Relaxed structures from a DFT study of Ru vacancy in Ru2Si (Pnma)

They can include metastable forms and reference structures, such as a clean host or a free molecule. Learned potentials proposed many of the starting structures, and made any amorphous part.

A periodic cell (Ru63Si32), relaxed in r2SCAN:
95
Lattice="0 -8.0107 7.3918 0 8.0107 7.3918 -10.5297 0 7.3918" pbc="T T T"
Si -1.036 0.99 2.972
Ru -1.757 -1.006 4.181
Ru -1.69 2.985 4.205
Si -4.218 -0.987 4.422
Ru -0.08 5.008 5.215
Ru -0.089 -3.004 5.273
Ru -5.323 1.025 5.273
Ru -0.066 0.996 5.272
Ru -2.724 -3.003 5.841
Ru -2.7 0.988 5.824
Si -1.596 -4.986 6.684
Si -6.835 -1.013 6.662
Si -1.595 -1.02 6.684
Si -1.602 2.984 6.695
Ru -4.38 -1.001 6.931
Ru -4.375 3.011 6.883
Ru -0.898 5.008 7.826
Ru -0.897 -6.973 7.893
Ru -6.143 -3.003 7.862
Ru -0.857 -3.003 7.875
Ru -6.125 0.954 7.924
Ru -0.896 0.966 7.893
Si -8.968 1.004 8.113
Si -3.674 1 8.117
Si -3.659 5.008 8.089
Si -3.722 -3.003 8.197
Ru -7.812 3.007 8.946
Ru -2.557 -4.94 9.018
Ru -2.556 -1.066 9.017
Ru -7.84 -1.017 8.956
Ru -2.559 3.01 8.968
Ru -2.559 7.005 8.968
Ru -10.462 -1.002 9.505
Ru -5.179 3.005 9.505
Ru -5.19 -4.924 9.584
Ru -5.189 -1.082 9.584
Si -6.494 -3.003 10.319
Si -1.251 -3.003 10.317
Si -6.303 5.008 10.314
Si -1.067 5.007 10.343
Si -6.298 0.994 10.39
Si -1.036 1.015 10.364
Ru -3.505 -6.986 10.601
Ru -8.859 -3.003 10.598
Ru -8.77 1.004 10.599
Ru -3.505 0.979 10.6
Ru -3.519 5.008 10.612
Ru -7.075 -5.022 11.589
Ru -7.075 -0.985 11.589
Ru -1.69 -0.981 11.596
Ru -6.997 3.009 11.561
Ru -1.757 3.01 11.573
Ru -6.998 7.007 11.561
Si -9.505 -5.013 11.805
Si -4.08 -4.939 11.794
Si -4.081 -1.068 11.795
Si -9.505 -0.994 11.805
Si -9.455 3.005 11.803
Si -4.218 2.991 11.814
Ru -5.312 -3.003 12.492
Ru -5.323 0.98 12.665
Ru -0.067 1.008 12.664
Ru -5.345 5.008 12.65
Ru -7.963 -7.032 13.223
Ru -7.961 -3.003 13.203
Ru -2.71 -3.003 13.168
Ru -7.963 1.026 13.222
Ru -2.7 1.016 13.216
Ru -7.984 5.008 13.202
Si -6.815 -5.046 14.059
Si -6.816 -0.961 14.059
Si -1.602 -0.98 14.086
Si -6.835 3.017 14.053
Ru -9.65 -5.009 14.289
Ru -9.65 -0.998 14.289
Ru -4.375 -1.007 14.275
Ru -9.682 2.998 14.289
Ru -4.38 3.005 14.323
Ru -9.682 7.017 14.289
Ru -6.12 -3.003 15.189
Ru -6.125 1.051 15.316
Si -8.947 -3.003 15.497
Si -8.967 1 15.504
Si -3.674 1.005 15.509
Si -8.972 5.008 15.483
Ru -7.811 -1.003 16.338
Ru -7.841 3.02 16.348
Ru -10.447 -4.981 16.917
Ru -10.447 -1.026 16.917
Ru -5.179 -1 16.897
Ru -10.462 3.006 16.897
Si -6.298 1.01 17.781
Ru -8.74 -3.003 17.984
Ru -8.771 1 17.991
Si -9.455 -1.001 19.195

A periodic cell (Ru63Si32), relaxed in r2SCAN:
95
Lattice="0 -8.0107 7.3918 0 8.0107 7.3918 -10.5297 0 7.3918" pbc="T T T"
Si -1.052 1.005 2.976
Ru -1.727 -1.001 4.176
Ru -1.786 3.024 4.166
Si -4.182 -1.001 4.46
Ru -0.082 -3.031 5.268
Ru -5.345 1.017 5.254
Ru -0.082 1.029 5.268
Ru -0.076 5.007 5.272
Ru -2.707 -3.016 5.805
Ru -2.707 1.013 5.805
Si -1.566 -5.016 6.653
Si -6.821 -1.001 6.71
Si -1.605 -1.001 6.676
Si -1.566 3.014 6.653
Ru -4.369 -1.001 6.872
Ru -4.386 3.02 6.884
Ru -0.868 -7.01 7.88
Ru -6.125 -3.014 7.898
Ru -0.899 -3.008 7.871
Ru -6.125 1.011 7.898
Ru -0.899 1.006 7.871
Ru -0.868 5.007 7.88
Si -3.679 -3.011 8.076
Si -8.931 0.994 8.121
Si -3.679 1.008 8.076
Si -3.682 5.013 8.11
Ru -2.56 -5.014 8.944
Ru -2.56 3.011 8.944
Ru -7.757 -1.001 9.016
Ru -2.606 -1.001 8.982
Ru -7.825 3.015 8.972
Ru -2.544 7.01 8.961
Ru -5.192 -5.008 9.505
Ru -10.415 -1.001 9.518
Ru -5.192 3.005 9.505
Si -6.351 -2.958 10.334
Si -6.351 0.955 10.334
Si -1.045 -2.998 10.37
Si -1.045 0.995 10.37
Si -6.329 5.009 10.352
Si -1.052 5.003 10.368
Ru -3.51 -7.018 10.6
Ru -8.795 -3.013 10.608
Ru -3.525 -2.988 10.57
Ru -8.795 1.01 10.607
Ru -3.524 0.986 10.57
Ru -3.511 5.015 10.6
Ru -7.005 -4.997 11.566
Ru -7.053 -1.001 11.582
Ru -1.745 -1.001 11.577
Ru -7.005 2.994 11.566
Ru -1.786 2.984 11.558
Ru -7.017 7.009 11.584
Si -9.458 -5.016 11.824
Si -4.235 -5.003 11.786
Si -9.461 -1.001 11.827
Si -4.175 -1.001 11.84
Si -9.458 3.013 11.824
Si -4.235 3.001 11.786
Ru -5.343 -2.974 12.613
Ru -5.343 0.971 12.613
Ru -5.345 4.991 12.645
Ru -0.076 1.001 12.663
Ru -7.961 -7.016 13.222
Ru -7.97 -3.024 13.223
Ru -2.708 -2.994 13.209
Ru -7.97 1.021 13.223
Ru -2.708 0.992 13.209
Ru -7.961 5.013 13.222
Si -6.833 -5.036 14.078
Si -6.854 -1.001 14.066
Si -1.553 -1.001 14.063
Si -6.833 3.033 14.078
Ru -9.647 -5.013 14.313
Ru -9.672 -1.001 14.287
Ru -4.392 -1.001 14.308
Ru -9.647 3.01 14.313
Ru -4.386 2.988 14.275
Ru -9.627 7.009 14.31
Ru -6.137 -3.008 15.257
Ru -6.137 1.005 15.257
Si -8.968 -2.996 15.507
Si -8.968 0.994 15.507
Si -3.682 0.996 15.501
Si -8.931 5.014 15.513
Ru -7.829 -1.001 16.352
Ru -7.825 2.993 16.363
Ru -10.461 -4.998 16.919
Ru -10.487 -1.001 16.892
Ru -5.184 -1.001 16.921
Ru -10.461 2.995 16.919
Si -6.329 0.999 17.744
Ru -8.783 -2.998 17.998
Ru -8.783 0.995 17.998
Si -9.483 -1.001 19.199
